Relaxed structures from a DFT study of gaseous Ta(SiH3)Cl4; name: tetrachloro(silyl)tantalum

They can include metastable forms and fragments. An ion may have rearranged or come apart. Learned potentials proposed many of the starting structures.

The neutral form of Ta(SiH3)Cl4 (4 Cl, 3 H, 1 Si and 1 Ta atoms, singlet), relaxed in ωB97X-D3(BJ):
9
pbc="F F F"
Ta 0.126 0.05 1.182
Si -0.23 -0.021 -1.396
H -1.395 -0.827 -1.83
H -0.301 1.32 -2.021
H 1.022 -0.7 -1.833
Cl -1.047 -1.918 0.992
Cl 1.988 -0.978 1.994
Cl 1.283 1.927 0.528
Cl -1.445 1.146 2.385

The cation of Ta(SiH3)Cl4 (4 Cl, 3 H, 1 Si and 1 Ta atoms, charge +1, doublet), relaxed in ωB97X-D3(BJ):
9
pbc="F F F"
Ta 0.443 0.141 1.874
Si -0.515 -0.258 -1.873
H -1.264 -1.283 -2.61
H -1.18 1.042 -1.749
H 0.931 -0.244 -2.107
Cl -0.701 -1.127 0.155
Cl 2.2 -0.982 2.644
Cl 1.072 1.691 0.336
Cl -0.987 1.021 3.329

The anion of Ta(SiH3)Cl4 (4 Cl, 3 H, 1 Si and 1 Ta atoms, charge -1, doublet), relaxed in ωB97X-D3(BJ):
9
pbc="F F F"
Ta 0.123 0.029 1.164
Si -0.191 -0.052 -1.395
H -1.196 -1.019 -1.936
H -0.558 1.268 -1.996
H 1.105 -0.433 -2.042
Cl -1.225 -1.941 1.447
Cl 2.024 -1.166 1.8
Cl 1.475 1.992 0.83
Cl -1.558 1.323 2.129

The neutral form of Ta(SiH3)Cl3 (3 Cl, 3 H, 1 Si and 1 Ta atoms, doublet), relaxed in ωB97X-D3(BJ):
8
pbc="F F F"
Ta -0.253 1.127 0.644
Si 0.154 -1.101 -0.561
H 1.484 -1.633 -0.159
H 0.17 -0.857 -2.029
H -0.869 -2.144 -0.276
Cl -2.177 1.722 -0.398
Cl 1.48 2.469 -0.002
Cl 0.012 0.416 2.78

The cation of Ta(SiH3)Cl3 (3 Cl, 3 H, 1 Si and 1 Ta atoms, charge +1, singlet), relaxed in ωB97X-D3(BJ):
8
pbc="F F F"
Ta 0.126 -1.239 0.364
Si -0.126 1.242 -0.365
H 1.247 1.683 -0.69
H -1.03 1.202 -1.534
H -0.707 1.924 0.811
Cl 1.479 -0.999 2.087
Cl 0.989 -2.089 -1.477
Cl -1.978 -1.724 0.803

The anion of Ta(SiH3)Cl3 (3 Cl, 3 H, 1 Si and 1 Ta atoms, charge -1, triplet), relaxed in ωB97X-D3(BJ):
8
pbc="F F F"
Ta -0.205 1.108 0.656
Si 0.197 -1.056 -0.626
H 1.504 -1.755 -0.347
H 0.21 -0.943 -2.13
H -0.809 -2.157 -0.398
Cl -2.333 1.834 -0.078
Cl 1.579 2.51 -0.007
Cl -0.143 0.458 2.929
